Relaxed point defects in AgGa5Se8 (P1)

Each is one defect in a periodic cell, named by the atoms that it adds and removes. Nearby atoms may have rearranged, and its site needn't be the most stable one. Unless it was free, the lattice is the bulk crystal's, which may come from another functional.

One Se vacancy (Ag4Ga20Se31, charge +2), relaxed in r2SCAN+rVV10:
55
Lattice="0.0036 11.2083 0.0015 -5.5941 0.0178 -10.9061 -11.166 5.6045 -0.001" pbc="T T T"
Ga -11.181 11.346 -10.894
Ga -8.388 2.833 -10.837
Ga -11.169 5.645 -10.848
Ga -8.357 8.444 -10.85
Se -12.716 4.397 -9.482
Se -12.692 9.94 -9.508
Se -7.198 4.31 -9.396
Se -9.79 7.032 -9.428
Se -15.103 12.664 -9.385
Se -9.808 12.653 -9.396
Se -7.164 9.784 -9.288
Ga -5.567 8.341 -8.213
Ga -11.21 8.52 -8.108
Ga -11.258 14.182 -8.113
Ga -6.219 3.149 -7.601
Se -6.99 12.241 -7.079
Se -9.823 4.45 -6.955
Se -6.971 6.847 -6.984
Se -9.816 10.037 -6.963
Se -4.196 4.296 -6.902
Se -12.733 7.04 -6.887
Se -4.12 9.917 -6.904
Se -12.668 12.627 -6.844
Ag -8.252 2.804 -5.597
Ag -8.39 8.425 -5.45
Ga -2.857 2.889 -5.42
Ga -11.203 5.659 -5.439
Ga -5.6 5.757 -5.423
Ga -2.827 8.502 -5.441
Ga -5.569 11.222 -5.432
Ga -11.148 11.275 -5.429
Se -4.313 1.564 -4.002
Se -6.755 4.247 -3.994
Se -4.272 7.203 -3.986
Se -12.581 9.851 -4.002
Se -9.906 12.686 -3.968
Se -12.573 15.439 -3.986
Se -9.981 7.01 -3.915
Se -6.783 9.849 -3.935
Ga -8.451 5.502 -2.875
Ga -8.374 11.244 -2.839
Ga -2.801 11.368 -2.665
Ga -2.813 5.75 -2.649
Se -9.751 9.642 -1.609
Se -9.737 15.19 -1.578
Se -1.385 1.672 -1.482
Se -6.856 6.96 -1.526
Se -1.387 7.225 -1.474
Se -4.256 4.202 -1.389
Se -4.241 9.845 -1.364
Se -6.896 12.725 -1.448
Ga -7.945 8.752 -0.495
Ag -0.297 10.896 -0.269
Ag -11.065 11.241 -0.003
Ga -8.389 14.051 -0.017

One Se vacancy (Ag4Ga20Se31, charge -2), relaxed in r2SCAN+rVV10:
55
Lattice="0.0036 11.2083 0.0015 -5.5941 0.0178 -10.9061 -11.166 5.6045 -0.001" pbc="T T T"
Ga -8.35 2.867 -10.83
Ga -11.642 11.086 -10.568
Ga -13.568 8.496 -10.422
Se -12.621 4.388 -9.546
Se -9.842 7.108 -9.484
Se -15.06 12.708 -9.464
Se -9.786 12.714 -9.481
Se -15.215 7.029 -9.364
Se -7.128 9.794 -9.379
Se -7.121 4.258 -9.344
Ga -11.767 8.549 -8.615
Ga -5.541 8.369 -8.282
Ga -5.634 2.744 -8.224
Ga -11.115 14.216 -8.167
Se -10.181 9.917 -7.282
Se -6.943 6.897 -7.024
Se -7.031 12.448 -6.983
Se -4.133 4.278 -6.905
Se -9.777 4.506 -6.902
Se -4.131 9.911 -6.904
Se -12.607 12.722 -6.856
Se -12.723 6.949 -6.801
Ag -8.566 8.539 -5.69
Ga -5.602 5.692 -5.506
Ga -11.167 11.186 -5.529
Ga -5.65 11.244 -5.492
Ga -2.87 2.818 -5.436
Ga -11.155 5.728 -5.388
Ga -2.799 8.542 -5.43
Ag -8.424 14.018 -5.391
Se -6.86 9.8 -4.064
Se -4.335 1.513 -4.01
Se -6.785 4.324 -3.975
Se -4.262 7.176 -4.043
Se -12.587 9.815 -4.039
Se -12.543 15.465 -3.961
Se -9.911 7.109 -3.894
Se -9.942 12.442 -3.916
Ga -8.363 5.655 -2.749
Ga -2.785 5.753 -2.703
Ga -8.287 11.154 -2.677
Ga -2.836 11.334 -2.608
Se -9.747 15.294 -1.593
Se -1.405 1.676 -1.511
Se -1.37 7.207 -1.49
Se -6.85 12.77 -1.528
Se -4.198 4.216 -1.44
Se -6.88 7.118 -1.381
Se -4.262 9.88 -1.36
Se -9.376 9.612 -1.179
Ga -8.332 14.074 -0.138
Ag -11.168 5.633 -0.027
Ga -5.529 5.672 -0.049
Ga -2.798 8.468 -0.029
Ag -11.087 11.189 -0.017

One Se vacancy (Ag4Ga20Se31, charge +1, atomic moments summing to 0.6 μB), loosely relaxed in r2SCAN+rVV10:
55
Lattice="0.0036 11.2083 0.0015 -5.5941 0.0178 -10.9061 -11.166 5.6045 -0.001" pbc="T T T"
Ga -11.206 5.648 -10.864
Ga -8.385 2.831 -10.827
Ga -8.385 8.432 -10.844
Ga -11.264 11.304 -10.823
Se -12.728 4.389 -9.469
Se -7.194 4.322 -9.402
Se -9.82 7.032 -9.428
Se -12.741 9.944 -9.422
Se -15.124 12.649 -9.376
Se -9.811 12.652 -9.399
Se -7.175 9.767 -9.285
Ga -5.58 8.328 -8.205
Ga -11.234 8.567 -8.119
Ga -11.259 14.175 -8.126
Ga -6.233 3.172 -7.586
Se -6.955 12.228 -7.12
Se -9.837 4.454 -6.967
Se -6.972 6.838 -6.957
Se -4.195 4.296 -6.888
Se -12.713 7.044 -6.864
Se -4.124 9.898 -6.892
Se -9.791 10.015 -6.932
Se -12.673 12.625 -6.853
Ag -8.239 2.796 -5.664
Ga -2.85 2.885 -5.41
Ga -11.199 5.655 -5.423
Ga -5.598 5.739 -5.398
Ag -8.375 8.41 -5.405
Ga -2.82 8.485 -5.43
Ga -5.569 11.227 -5.433
Ga -11.143 11.279 -5.444
Se -4.304 1.555 -3.993
Se -6.767 4.194 -4.019
Se -4.275 7.202 -3.974
Se -12.577 9.862 -4.001
Se -9.926 12.751 -4.028
Se -12.576 15.435 -3.974
Se -9.96 6.971 -3.891
Se -6.813 9.901 -3.919
Ga -8.43 5.461 -2.83
Ga -8.481 11.267 -2.841
Ga -2.824 5.736 -2.632
Ga -2.793 11.366 -2.632
Se -9.759 9.62 -1.64
Se -9.757 15.153 -1.563
Se -1.366 1.68 -1.47
Se -6.869 6.88 -1.55
Se -1.404 7.214 -1.457
Se -4.255 4.186 -1.371
Se -6.925 12.713 -1.425
Se -4.254 9.863 -1.333
Ga -7.549 9.114 -0.875
Ag -0.306 10.887 -0.261
Ag -11.034 11.203 -0.033
Ga -8.395 14.037 0

One Se vacancy (Ag4Ga20Se31, charge -1, atomic moments summing to 0.7 μB), loosely relaxed in r2SCAN+rVV10:
55
Lattice="0.0036 11.2083 0.0015 -5.5941 0.0178 -10.9061 -11.166 5.6045 -0.001" pbc="T T T"
Ga -8.367 2.853 -10.857
Ag -16.712 5.652 -10.904
Ga -8.37 8.46 -10.893
Ga -11.399 11.146 -10.708
Ga -13.572 8.565 -10.499
Se -12.64 4.373 -9.53
Se -9.859 7.109 -9.462
Se -15.151 7.081 -9.37
Se -7.117 9.804 -9.371
Se -15.088 12.676 -9.445
Se -9.79 12.672 -9.444
Se -7.163 4.234 -9.345
Ga -11.698 8.644 -8.607
Ga -5.554 8.357 -8.26
Ga -5.616 2.763 -8.233
Ga -11.162 14.198 -8.141
Se -10.121 9.949 -7.232
Se -6.963 6.875 -7.022
Se -7.01 12.456 -7.007
Se -4.136 4.3 -6.907
Se -9.79 4.483 -6.915
Se -12.706 7.009 -6.853
Se -4.131 9.912 -6.915
Se -12.632 12.698 -6.847
Ag -8.545 8.513 -5.658
Ga -5.616 5.682 -5.497
Ga -11.167 11.203 -5.503
Ga -5.647 11.248 -5.506
Ga -2.868 2.839 -5.449
Ga -11.158 5.745 -5.418
Ga -2.821 8.533 -5.432
Ag -8.413 14.012 -5.406
Se -6.84 9.801 -4.063
Se -4.344 1.53 -4.023
Se -6.795 4.308 -3.961
Se -4.278 7.17 -4.038
Se -12.585 9.811 -4.029
Se -12.562 15.479 -3.984
Se -9.926 7.098 -3.889
Se -9.938 12.474 -3.905
Ga -8.375 5.645 -2.747
Ga -2.798 5.747 -2.704
Ga -8.319 11.122 -2.715
Ga -2.846 11.358 -2.64
Se -9.741 15.267 -1.585
Se -1.406 1.641 -1.494
Se -1.384 7.211 -1.495
Se -6.865 12.693 -1.452
Se -4.224 4.214 -1.428
Se -6.883 7.12 -1.38
Se -4.263 9.839 -1.375
Se -9.434 9.618 -1.218
Ga -8.363 14.063 -0.088
Ga -5.552 5.671 -0.03
Ag -11.128 11.185 -0.005

One Ga vacancy (Ag4Ga19Se32, charge -3), relaxed in r2SCAN+rVV10:
55
Lattice="0.0036 11.2083 0.0015 -5.5941 0.0178 -10.9061 -11.166 5.6045 -0.001" pbc="T T T"
Ga -11.224 11.31 -10.901
Ga -13.966 14.171 -10.852
Ga -8.42 8.382 -10.752
Se -12.589 4.401 -9.602
Se -9.925 7.026 -9.559
Se -12.695 9.977 -9.515
Se -9.794 12.658 -9.478
Se -7.172 4.179 -9.361
Se -15.122 7.089 -9.435
Se -15.17 12.664 -9.432
Se -7.125 9.821 -9.35
Ga -5.587 2.756 -8.283
Ga -5.599 8.354 -8.241
Ga -11.112 8.559 -8.235
Ga -11.312 14.206 -8.245
Se -9.844 4.399 -6.977
Se -6.983 6.84 -7.007
Se -9.795 10.075 -6.952
Se -6.954 12.465 -6.999
Se -4.15 4.3 -6.895
Se -12.618 7.085 -6.872
Se -4.136 9.892 -6.89
Se -12.646 12.637 -6.832
Ag -8.382 2.835 -5.453
Ga -11.151 5.663 -5.455
Ga -5.632 5.663 -5.465
Ga -5.616 11.26 -5.476
Ga -2.818 2.896 -5.449
Ag -8.39 8.421 -5.449
Ga -2.849 8.458 -5.427
Ga -11.158 11.258 -5.415
Se -4.294 1.565 -4.035
Se -6.801 4.283 -3.957
Se -4.288 7.13 -4.01
Se -12.583 9.847 -4
Se -6.77 9.859 -3.952
Se -12.594 15.455 -4.019
Se -9.963 6.995 -3.911
Se -9.935 12.606 -3.894
Ga -8.345 5.655 -2.682
Ga -8.389 11.157 -2.747
Ga -2.826 11.363 -2.655
Ga -2.872 5.671 -2.553
Se -9.734 15.213 -1.586
Se -1.397 1.6 -1.471
Se -1.455 7.279 -1.5
Se -9.79 9.662 -1.537
Se -6.903 7.021 -1.397
Se -4.238 9.85 -1.373
Se -6.953 12.699 -1.435
Se -4.307 4.302 -1.304
Ga -2.844 2.908 -0.071
Ga -8.334 8.395 -0.147
Ag -11.097 5.568 -0.004
Ag -0.054 5.633 -0.004

One Ga vacancy (Ag4Ga19Se32, charge -2, atomic moments summing to 0.7 μB), relaxed in r2SCAN+rVV10:
55
Lattice="0.0036 11.2083 0.0015 -5.5941 0.0178 -10.9061 -11.166 5.6045 -0.001" pbc="T T T"
Ga -11.217 11.316 -10.902
Ag -16.715 16.799 -10.9
Ga -8.416 8.359 -10.763
Ga -13.961 14.16 -10.844
Se -10.046 7.018 -9.652
Se -12.59 4.41 -9.607
Se -12.689 9.998 -9.488
Se -9.787 12.659 -9.471
Se -7.164 4.168 -9.384
Se -15.132 7.072 -9.416
Se -15.172 12.655 -9.434
Se -7.143 9.802 -9.35
Ga -5.598 2.75 -8.261
Ga -5.596 8.351 -8.237
Ga -11.142 8.55 -8.209
Ga -11.286 14.222 -8.246
Se -9.809 4.433 -6.986
Se -6.986 6.836 -7.014
Se -9.788 10.067 -6.967
Se -6.972 12.458 -6.983
Se -4.15 4.296 -6.898
Se -12.629 7.065 -6.853
Se -4.135 9.897 -6.895
Se -12.627 12.65 -6.851
Ga -5.623 5.666 -5.473
Ag -8.4 8.419 -5.472
Ga -5.611 11.25 -5.466
Ag -8.395 2.842 -5.45
Ga -2.823 2.892 -5.441
Ga -11.136 5.666 -5.439
Ga -2.829 8.469 -5.443
Ga -11.153 11.255 -5.427
Se -4.29 1.551 -4.026
Se -6.803 4.291 -3.96
Se -4.273 7.135 -4.033
Se -12.572 9.842 -4.004
Se -6.785 9.837 -3.957
Se -12.578 15.449 -4.014
Se -9.931 6.999 -3.895
Se -9.931 12.598 -3.896
Ga -8.332 5.641 -2.653
Ga -8.375 11.161 -2.738
Ga -2.819 11.345 -2.65
Ga -2.865 5.67 -2.574
Se -9.73 15.224 -1.566
Se -1.399 1.602 -1.478
Se -1.445 7.272 -1.511
Se -9.784 9.649 -1.544
Se -6.893 7.11 -1.384
Se -4.247 9.832 -1.369
Se -6.946 12.705 -1.437
Se -4.31 4.31 -1.32
Ga -2.853 2.898 -0.08
Ga -8.36 8.434 -0.072
Ag -0.05 5.634 -0.019

One interstitial Se atom (Ag4Ga20Se33, charge -2), relaxed in r2SCAN+rVV10:
57
Lattice="0.0036 11.2083 0.0015 -5.5941 0.0178 -10.9061 -11.166 5.6045 -0.001" pbc="T T T"
Ga -14.049 8.488 -10.902
Ga -13.984 14.124 -10.885
Ga -8.367 8.567 -10.809
Ga -11.198 11.376 -10.825
Ag -16.647 16.673 -10.745
Se -12.615 4.551 -9.651
Se -9.812 7.078 -9.508
Se -12.686 9.987 -9.475
Se -15.255 12.703 -9.477
Se -9.703 12.787 -9.531
Se -7.145 4.23 -9.385
Se -15.179 7.108 -9.355
Se -7.208 9.861 -9.214
Ga -11.046 14.451 -8.304
Ga -5.618 2.815 -8.15
Ga -5.613 8.385 -8.174
Ga -11.24 8.535 -8.126
Se -12.558 13.028 -7.402
Se -9.647 4.579 -6.952
Se -6.967 6.802 -7.011
Se -12.664 6.935 -6.956
Se -9.885 10.084 -6.957
Se -7.019 12.472 -6.993
Se -4.169 9.902 -6.874
Se -4.157 4.279 -6.798
Ga -13.9 13.957 -5.56
Ga -11.135 5.683 -5.456
Ag -8.406 8.424 -5.523
Ga -5.663 11.245 -5.495
Ga -5.623 5.745 -5.352
Ga -13.894 8.418 -5.402
Ag -8.48 13.985 -5.412
Ga -11.132 10.722 -5.017
Se -13.329 11.674 -4.913
Se -4.3 1.49 -4.052
Se -12.566 15.436 -4.075
Se -6.75 4.162 -3.964
Se -6.887 9.927 -3.959
Se -9.841 6.936 -3.893
Se -4.792 7.497 -3.887
Se -10.001 12.508 -3.87
Se -12.259 8.972 -3.799
Ga -8.34 5.469 -2.8
Ga -3.079 6.175 -2.736
Ga -8.395 11.24 -2.695
Ga -2.833 11.288 -2.72
Se -9.754 15.203 -1.559
Se -4.158 4.339 -1.521
Se -7.023 7.18 -1.494
Se -1.478 7.404 -1.493
Se -9.787 9.687 -1.507
Se -1.386 1.376 -1.363
Se -6.902 12.748 -1.388
Se -4.31 9.863 -1.343
Ga -5.59 5.787 -0.172
Ga -2.68 2.887 -0.088
Ag -0.108 5.701 -0.072

One interstitial Se atom (Ag4Ga20Se33, charge -1, atomic moments summing to 0.7 μB), relaxed in r2SCAN+rVV10:
57
Lattice="0.0036 11.2083 0.0015 -5.5941 0.0178 -10.9061 -11.166 5.6045 -0.001" pbc="T T T"
Ga -13.99 8.483 -10.9
Ga -8.383 8.532 -10.841
Ga -11.206 11.358 -10.806
Ag -16.644 16.681 -10.782
Se -12.642 4.529 -9.631
Se -9.801 7.052 -9.491
Se -15.305 12.727 -9.545
Se -7.16 4.235 -9.382
Se -15.164 7.097 -9.389
Se -12.675 9.983 -9.435
Se -9.785 12.775 -9.447
Se -7.235 9.877 -9.276
Ga -5.619 2.803 -8.193
Ga -5.644 8.42 -8.219
Ga -11.167 14.403 -8.205
Ga -11.207 8.532 -8.108
Se -12.835 13.04 -7.322
Se -6.985 6.824 -7.048
Se -9.812 10.062 -6.954
Se -7.064 12.51 -7.025
Se -9.716 4.526 -6.918
Se -12.66 6.976 -6.912
Se -4.24 10.015 -6.946
Se -4.143 4.26 -6.83
Ga -5.617 5.724 -5.458
Ag -8.361 8.407 -5.476
Ga -2.915 8.513 -5.542
Ga -5.71 11.312 -5.52
Ga -11.165 5.672 -5.43
Ga -13.895 8.436 -5.365
Ag -8.447 14.002 -5.375
Se -13.128 11.516 -5.008
Ga -10.919 10.62 -4.934
Se -12.625 15.436 -4.057
Se -4.325 1.521 -4.045
Se -6.741 4.234 -3.98
Se -4.619 7.459 -4.024
Se -6.82 9.922 -3.965
Se -9.883 6.967 -3.893
Se -9.921 12.486 -3.826
Se -12.281 9.028 -3.669
Ga -8.332 5.53 -2.796
Ga -2.913 6.074 -2.801
Ga -8.297 11.235 -2.66
Ga -2.901 11.287 -2.697
Se -9.748 15.231 -1.61
Se -4.159 4.34 -1.518
Se -6.948 7.181 -1.513
Se -1.438 7.4 -1.512
Se -9.714 9.686 -1.501
Se -6.857 12.774 -1.374
Se -1.464 1.38 -1.334
Se -4.351 9.835 -1.341
Ag -0.127 5.632 -0.114
Ga -5.58 5.759 -0.145
Ga -2.756 2.884 -0.028
Ga -8.408 14.121 -0.02

One interstitial Ga atom (Ag4Ga21Se32, charge +3), loosely relaxed in r2SCAN+rVV10:
57
Lattice="0.0036 11.2083 0.0015 -5.5941 0.0178 -10.9061 -11.166 5.6045 -0.001" pbc="T T T"
Ag -5.587 11.208 -10.892
Ga -11.204 11.26 -10.89
Se -6.998 4.14 -9.523
Se -12.693 4.348 -9.452
Se -9.812 7.059 -9.503
Se -12.657 9.942 -9.466
Se -15.141 7.033 -9.404
Se -15.09 12.628 -9.353
Se -9.758 12.599 -9.416
Se -7.177 9.827 -9.312
Ga -5.513 8.439 -8.342
Ga -11.262 14.07 -8.196
Ga -5.505 2.676 -8.102
Ga -8.363 5.561 -8.146
Ga -11.235 8.602 -8.019
Se -6.992 12.392 -7.034
Se -4.117 4.317 -6.891
Se -4.133 9.91 -6.898
Se -9.763 10.081 -6.945
Se -9.841 4.26 -6.757
Se -12.659 7.013 -6.844
Se -6.937 6.993 -6.842
Se -12.635 12.622 -6.806
Ga -5.629 11.238 -5.464
Ga -2.837 2.879 -5.4
Ga -5.579 5.559 -5.394
Ga -2.839 8.494 -5.441
Ga -11.12 11.259 -5.37
Ga -11.212 5.759 -5.315
Ag -8.49 8.535 -5.31
Ag -8.214 13.846 -5.309
Se -4.317 1.546 -4.03
Se -4.309 7.154 -4.031
Se -12.558 9.812 -3.982
Se -12.564 15.423 -3.984
Se -6.773 4.222 -3.892
Se -6.723 9.829 -3.915
Se -9.946 7.027 -3.806
Se -9.93 12.597 -3.827
Ga -8.359 11.124 -2.751
Ga -8.392 5.539 -2.718
Ga -2.818 5.74 -2.701
Ga -2.827 11.349 -2.685
Se -1.365 7.222 -1.556
Se -1.406 1.618 -1.49
Se -9.75 9.595 -1.545
Se -9.769 15.208 -1.524
Se -4.282 4.209 -1.423
Se -6.907 7.092 -1.432
Se -4.249 9.802 -1.401
Se -6.891 12.675 -1.429
Ga -2.643 8.509 -0.055
Ag -11.01 11.329 -0.09
Ga -2.882 2.76 -0.043
Ga -5.683 5.59 -0.031
Ga -8.399 8.437 -0.007
Ga -8.396 14.007 -0.037

One interstitial Ga atom (Ag4Ga21Se32, charge +1), loosely relaxed in r2SCAN+rVV10:
57
Lattice="0.0036 11.2083 0.0015 -5.5941 0.0178 -10.9061 -11.166 5.6045 -0.001" pbc="T T T"
Ga -11.246 5.676 -10.866
Ag -5.779 5.743 -10.862
Ga -8.393 8.466 -10.897
Ga -14.02 14.053 -10.891
Se -12.717 4.358 -9.46
Se -9.8 7.027 -9.462
Se -12.683 9.942 -9.509
Se -9.779 12.636 -9.501
Se -7.216 4.181 -9.38
Se -15.188 7.017 -9.442
Se -7.15 9.807 -9.396
Se -15.158 12.613 -9.409
Ga -5.646 2.736 -8.288
Ga -5.616 8.336 -8.281
Ga -11.201 8.559 -8.16
Ga -11.224 14.119 -8.176
Se -7.025 6.802 -7.1
Se -9.77 10.113 -7.122
Se -7.024 12.426 -7.057
Se -4.191 4.297 -7.003
Se -9.828 4.417 -7.015
Se -4.173 9.893 -6.954
Se -12.667 7.065 -6.86
Se -12.639 12.612 -6.862
Ga -5.667 5.639 -5.562
Ag -8.261 8.514 -5.622
Ag -8.387 2.82 -5.501
Ga -2.968 2.874 -5.51
Ga -11.261 5.555 -5.512
Ga -2.882 8.462 -5.505
Ga -5.662 11.238 -5.549
Ga -11.083 11.241 -5.442
Se -4.353 1.508 -4.08
Se -4.423 7.206 -4.115
Se -12.816 9.928 -4.082
Se -6.688 4.159 -4.015
Se -9.758 6.712 -4.042
Se -12.62 15.397 -4.034
Se -6.803 9.901 -3.94
Se -9.969 12.691 -3.897
Ga -10.143 9.206 -3.825
Ga -8.309 11.354 -2.77
Ga -8.269 5.353 -2.709
Ga -3.013 5.813 -2.692
Ga -2.853 11.338 -2.724
Se -1.417 1.637 -1.598
Se -1.496 7.253 -1.583
Se -6.927 7.055 -1.477
Se -9.78 15.171 -1.539
Se -4.333 4.222 -1.398
Se -9.666 9.834 -1.375
Se -4.29 9.823 -1.422
Se -6.858 12.787 -1.416
Ag -11.199 5.61 -0.076
Ga -2.784 2.834 -0.044
Ga -8.375 8.371 -0.007
Ga -5.62 11.268 0

One interstitial Ga atom (Ag4Ga21Se32, charge +2, atomic moments summing to 0.7 μB), loosely relaxed in r2SCAN+rVV10:
57
Lattice="0.0036 11.2083 0.0015 -5.5941 0.0178 -10.9061 -11.166 5.6045 -0.001" pbc="T T T"
Ag -5.585 11.216 -10.869
Ga -11.227 11.28 -10.898
Se -6.9 4.017 -9.514
Se -12.68 4.346 -9.476
Se -9.946 7.16 -9.541
Se -12.749 10.021 -9.498
Se -15.045 6.971 -9.419
Se -9.77 12.601 -9.427
Se -15.097 12.66 -9.355
Se -7.177 9.82 -9.302
Ga -5.505 8.457 -8.294
Ga -8.318 5.602 -8.211
Ga -11.266 14.072 -8.184
Ga -5.443 2.596 -8.13
Ga -11.312 8.663 -8.067
Se -9.793 10.084 -6.957
Se -6.966 12.375 -7.018
Se -4.108 4.281 -6.884
Se -4.094 9.93 -6.876
Se -9.873 4.235 -6.756
Se -12.666 7.024 -6.838
Se -6.839 7.02 -6.779
Se -12.657 12.596 -6.816
Ga -2.824 2.873 -5.384
Ga -5.527 5.57 -5.373
Ga -2.826 8.477 -5.431
Ga -5.618 11.23 -5.446
Ga -11.128 11.263 -5.373
Ga -11.224 5.715 -5.345
Ag -8.496 8.532 -5.342
Ag -8.224 13.864 -5.336
Se -4.313 1.543 -4.013
Se -4.263 7.147 -3.987
Se -12.542 9.811 -3.963
Se -12.576 15.408 -3.964
Se -6.767 4.227 -3.901
Se -6.739 9.831 -3.909
Se -9.958 7.007 -3.849
Se -9.935 12.602 -3.833
Ga -8.371 11.134 -2.751
Ga -8.41 5.536 -2.749
Ga -2.776 5.74 -2.656
Ga -2.847 11.323 -2.678
Se -9.769 9.604 -1.56
Se -1.412 1.586 -1.505
Se -6.933 7.096 -1.484
Se -1.359 7.237 -1.493
Se -9.786 15.219 -1.534
Se -4.254 4.215 -1.399
Se -4.272 9.802 -1.39
Se -6.905 12.695 -1.444
Ga -5.691 5.631 -0.057
Ga -2.839 2.752 -0.026
Ga -8.406 8.438 -0.036
Ga -2.705 8.493 -0.01
Ag -11.021 11.305 -0.047
Ga -8.406 14.028 -0.045

Se in place of one Ag atom (Ag3Ga20Se33, charge +3), loosely relaxed in r2SCAN+rVV10:
56
Lattice="0.0036 11.2083 0.0015 -5.5941 0.0178 -10.9061 -11.166 5.6045 -0.001" pbc="T T T"
Ga -11.193 5.694 -10.89
Ga -11.258 11.331 -10.9
Ga -13.932 14.034 -10.863
Ga -8.431 2.91 -10.799
Se -12.665 4.375 -9.47
Se -12.716 9.964 -9.483
Se -15.167 7.031 -9.417
Se -9.768 7.06 -9.43
Se -7.085 9.836 -9.377
Se -15.144 12.637 -9.417
Se -9.799 12.622 -9.434
Se -7.142 4.239 -9.342
Ga -5.696 2.788 -8.121
Ga -5.475 8.351 -8.14
Ga -11.218 8.577 -8.122
Ga -11.194 14.158 -8.101
Se -7.004 6.889 -7.057
Se -9.784 4.473 -6.977
Se -7.014 12.4 -6.986
Se -4.154 4.302 -6.922
Se -12.698 7.056 -6.894
Se -4.089 9.935 -6.869
Se -9.784 10.037 -6.946
Se -12.636 12.622 -6.847
Ag -8.396 2.826 -5.477
Ga -11.175 5.655 -5.458
Ga -5.655 5.691 -5.511
Ga -5.631 11.244 -5.452
Ga -2.842 2.903 -5.444
Ag -8.355 8.427 -5.426
Ga -2.82 8.46 -5.433
Ga -11.134 11.278 -5.41
Se -4.31 1.577 -4.021
Se -6.788 4.263 -3.975
Se -4.311 7.149 -4.044
Se -12.572 9.823 -3.991
Se -12.556 15.424 -4.003
Se -10 7.047 -3.916
Se -6.75 9.836 -3.924
Se -9.925 12.632 -3.874
Ga -8.359 5.671 -2.882
Ga -8.394 11.138 -2.794
Ga -2.868 11.296 -2.757
Ga -2.825 5.749 -2.698
Se -9.797 9.62 -1.57
Se -1.448 1.666 -1.539
Se -6.894 7.096 -1.463
Se -1.403 7.247 -1.519
Se -6.945 12.73 -1.482
Se -9.758 15.27 -1.532
Se -4.264 4.213 -1.409
Se -4.296 9.848 -1.402
Ga -8.356 8.494 -0.112
Se -11.141 5.65 -0.026
Ga -2.826 8.418 -0.038
Ag -11.163 11.217 -0.028

Se in place of one Ag atom (Ag3Ga20Se33, charge +1), relaxed in r2SCAN+rVV10:
56
Lattice="0.0036 11.2083 0.0015 -5.5941 0.0178 -10.9061 -11.166 5.6045 -0.001" pbc="T T T"
Ga -11.249 5.713 -10.894
Ga -8.363 8.41 -10.902
Ga -8.437 2.94 -10.839
Se -6.129 0.517 -10.528
Se -12.67 4.344 -9.493
Se -9.799 7.037 -9.455
Se -15.206 7.092 -9.475
Se -12.69 9.934 -9.519
Se -7.148 4.259 -9.355
Se -15.081 12.644 -9.438
Se -9.776 12.629 -9.444
Se -7.233 9.705 -9.219
Ga -5.638 2.822 -8.166
Ga -5.491 8.309 -8.214
Ga -11.213 8.556 -8.13
Ga -11.195 14.165 -8.126
Se -9.771 4.451 -6.976
Se -6.961 6.851 -7.027
Se -6.966 12.438 -6.996
Se -4.105 4.328 -6.916
Se -12.673 7.034 -6.874
Se -4.103 9.919 -6.904
Se -9.806 10.033 -6.94
Se -12.625 12.625 -6.849
Ga -2.828 2.899 -5.452
Ga -5.618 5.666 -5.494
Ga -2.816 8.479 -5.457
Ga -5.613 11.246 -5.478
Ag -8.384 14.014 -5.462
Ga -11.134 5.651 -5.446
Ag -8.365 8.4 -5.441
Ga -11.128 11.266 -5.4
Se -4.277 1.551 -4.031
Se -6.734 4.228 -3.996
Se -4.295 7.17 -4.049
Se -12.591 9.841 -3.989
Se -6.756 9.845 -3.96
Se -12.536 15.416 -4.01
Se -9.926 6.974 -3.899
Se -9.94 12.629 -3.878
Ga -8.397 5.459 -2.8
Ga -8.357 11.179 -2.801
Ga -2.838 5.77 -2.679
Ga -2.816 11.301 -2.741
Se -1.465 1.764 -1.581
Se -9.766 9.651 -1.6
Se -6.912 7.067 -1.513
Se -1.379 7.237 -1.52
Se -6.877 12.698 -1.47
Se -9.752 15.22 -1.537
Se -4.299 4.259 -1.404
Se -4.228 9.832 -1.393
Ga -8.357 8.462 -0.159
Ga -8.379 14.053 -0.082
Ag -11.126 11.222 -0.011
Ga -5.619 11.282 -0.003

Se in place of one Ag atom (Ag3Ga20Se33, charge +2, atomic moments summing to 0.7 μB), loosely relaxed in r2SCAN+rVV10:
56
Lattice="0.0036 11.2083 0.0015 -5.5941 0.0178 -10.9061 -11.166 5.6045 -0.001" pbc="T T T"
Ga -11.218 5.708 -10.882
Ga -8.377 8.444 -10.877
Ga -11.22 11.314 -10.894
Ga -8.457 2.904 -10.807
Ga -13.941 14.002 -10.837
Se -12.674 4.365 -9.46
Se -12.678 9.981 -9.466
Se -7.146 4.229 -9.352
Se -9.789 7.046 -9.424
Se -15.104 7.066 -9.403
Se -7.107 9.855 -9.403
Se -15.172 12.633 -9.38
Se -9.803 12.629 -9.414
Ga -5.586 8.378 -8.206
Ga -5.691 2.776 -8.145
Ga -11.201 8.57 -8.103
Ga -11.204 14.164 -8.091
Se -7.023 6.868 -7.038
Se -7.022 12.387 -7.023
Se -4.148 4.288 -6.935
Se -9.786 4.457 -6.95
Se -12.676 7.05 -6.859
Se -4.131 9.918 -6.894
Se -9.776 10.036 -6.92
Se -12.649 12.632 -6.841
Ga -5.648 5.679 -5.529
Ga -5.645 11.237 -5.48
Ag -8.381 13.997 -5.477
Ga -2.851 2.896 -5.436
Ga -11.177 5.638 -5.428
Ag -8.383 8.393 -5.396
Ga -2.851 8.477 -5.442
Ga -11.146 11.283 -5.409
Se -4.326 7.145 -4.054
Se -4.337 1.559 -4.046
Se -6.755 4.229 -4.004
Se -12.587 9.845 -4.004
Se -12.595 15.43 -3.992
Se -9.986 6.989 -3.869
Se -6.761 9.839 -3.936
Se -9.927 12.626 -3.866
Ga -8.337 5.578 -2.868
Ga -8.39 11.139 -2.783
Ga -2.846 5.753 -2.689
Ga -2.899 11.309 -2.72
Se -1.557 1.748 -1.587
Se -9.78 9.615 -1.555
Se -6.912 7.083 -1.467
Se -1.422 7.237 -1.512
Se -6.932 12.711 -1.452
Se -9.712 15.218 -1.52
Se -4.296 4.234 -1.391
Se -4.29 9.818 -1.382
Se -10.804 5.969 -0.313
Ga -8.325 8.514 -0.082
Ag -11.159 11.221 -0.029
